Relaxed structures: FeZnSn2O6

One point defect at a time was put into FeZnSn2O6: O vacancy (site 1 of 2); Fe vacancy. The perfect cell has 40 atoms. Its lattice was held, and the atoms relaxed.

A neutral O vacancy (site 1 of 2) in FeZnSn2O6 (R3), 40-atom cell, spin-polarized, relaxed in r2SCAN:
39
Lattice="-5.3167 3.0696 -4.7062 5.3167 3.0696 -4.7062 0 -6.1392 -4.7062" pbc="T T T"
Sn 2.654 -1.53 -11.559
Sn 0.015 3.084 -11.59
Sn -2.67 -1.565 -11.548
Sn -0.019 -0.004 -11.092
O -1.841 -0.123 -10.19
O 0.816 1.654 -10.224
O 1.065 -1.486 -10.138
Zn -0.007 -3.036 -9.389
Zn 2.522 1.357 -9.264
Zn -2.643 1.558 -9.318
Fe 2.693 -1.585 -8.556
Fe -2.68 -1.505 -8.589
Fe -0.009 3.094 -8.62
O -0.953 1.551 -7.865
O -3.739 -3.146 -7.773
O 4.541 -1.637 -7.776
O -3.495 0.14 -7.801
O 1.936 2.928 -7.778
O -0.858 4.783 -7.752
O 1.579 -3.121 -7.74
O -0.783 -1.62 -7.685
O 1.807 0.166 -7.706
Sn -0.025 0.066 -6.817
Sn 0.004 -3.03 -6.351
Sn 2.657 1.543 -6.334
Sn -2.547 1.41 -6.205
O 1.016 -4.57 -5.474
O -1.832 -3.214 -5.463
O 3.71 0.037 -5.494
O -4.53 1.357 -5.459
O 3.439 3.201 -5.456
O 0.721 -1.35 -5.395
O 0.833 1.399 -5.399
O -1.893 3.272 -5.38
Zn -5.298 3.067 -4.716
Fe 0.03 -0.011 -3.744
O -1.07 -1.561 -3.095
O -0.835 1.684 -3.056
O 1.958 -0.212 -2.982

A neutral O vacancy (site 1 of 2) in FeZnSn2O6 (R3), 40-atom cell, spin-polarized, relaxed in PBEsol:
39
Lattice="-5.3214 3.0723 -4.6851 5.3214 3.0723 -4.6851 0 -6.1446 -4.6851" pbc="T T T"
Sn 0.015 3.091 -11.58
Sn -2.669 -1.58 -11.529
Sn 2.654 -1.525 -11.542
Sn -0.022 0.008 -11.015
O 1.069 -1.495 -10.089
O -1.859 -0.149 -10.113
O 0.812 1.69 -10.143
Zn -0.002 -3.042 -9.356
Zn -2.641 1.547 -9.266
Zn 2.549 1.389 -9.227
Fe -2.666 -1.526 -8.567
Fe -0.009 3.095 -8.594
Fe 2.657 -1.566 -8.531
O -3.46 0.097 -7.77
O -0.946 1.603 -7.817
O 1.878 2.929 -7.76
O -3.725 -3.09 -7.749
O 1.605 -3.088 -7.718
O 4.511 -1.66 -7.744
O -0.838 -1.636 -7.66
O 1.839 0.127 -7.686
O -0.827 4.749 -7.73
Sn -0.022 0.06 -6.799
Sn 0.005 -3.045 -6.306
Sn 2.669 1.548 -6.281
Sn -2.563 1.405 -6.133
O 1.047 -4.586 -5.427
O -1.849 -3.234 -5.407
O 0.756 -1.363 -5.365
O 3.739 0.023 -5.445
O -4.57 1.359 -5.42
O 3.427 3.242 -5.401
O 0.835 1.391 -5.347
O -1.89 3.291 -5.341
Fe 0.048 -0.009 -3.793
O -1.073 -1.512 -3.099
O -0.815 1.663 -3.059
O 1.915 -0.228 -2.986
Zn 0.004 0.006 -0.011

A neutral Fe vacancy in FeZnSn2O6 (R3), 40-atom cell, spin-polarized, relaxed in r2SCAN:
{"group": "R3", "cell": {"a": 10.633, "c": 14.118}, "sites": [["Fe", "9b", 0.0082, 0.506, 0.2753], ["O", "9b", 0.0003, 0.3468, 0.8843], ["O", "9b", 0.0176, 0.1827, 0.7188], ["O", "9b", 0.0178, 0.8171, 0.2163], ["O", "9b", 0.0217, 0.6861, 0.7151], ["O", "9b", 0.1533, 0.1498, 0.8815], ["O", "9b", 0.164, 0.4806, 0.7201], ["O", "9b", 0.1652, 0.0127, 0.3867], ["O", "9b", 0.1662, 0.6691, 0.2093], ["Sn", "3a", 0, 0, 0.4683], ["Sn", "3a", 0, 0, 0.7814], ["Sn", "9b", 0.0029, 0.5045, 0.7849], ["Sn", "9b", 0.1666, 0.833, 0.8225], ["Zn", "3a", 0, 0, 0.0021], ["Zn", "9b", 0.018, 0.5103, 0.9972]]}

A neutral Fe vacancy in FeZnSn2O6 (R3), 40-atom cell, spin-polarized, relaxed in PBEsol:
{"group": "R3", "cell": {"a": 10.643, "c": 14.055}, "sites": [["Fe", "9b", 0.0085, 0.5061, 0.2747], ["O", "9b", 0.0135, 0.3346, 0.2183], ["O", "9b", 0.0173, 0.1834, 0.718], ["O", "9b", 0.0189, 0.8184, 0.2174], ["O", "9b", 0.0219, 0.6874, 0.7146], ["O", "9b", 0.154, 0.1493, 0.8826], ["O", "9b", 0.1649, 0.4809, 0.72], ["O", "9b", 0.1651, 0.6679, 0.2093], ["O", "9b", 0.1654, 0.0133, 0.3849], ["Sn", "3a", 0, 0, 0.4675], ["Sn", "3a", 0, 0, 0.7809], ["Sn", "9b", 0.0033, 0.5047, 0.7844], ["Sn", "9b", 0.1665, 0.8327, 0.8234], ["Zn", "3a", 0, 0, 0.0022], ["Zn", "9b", 0.0161, 0.5089, 0.9982]]}
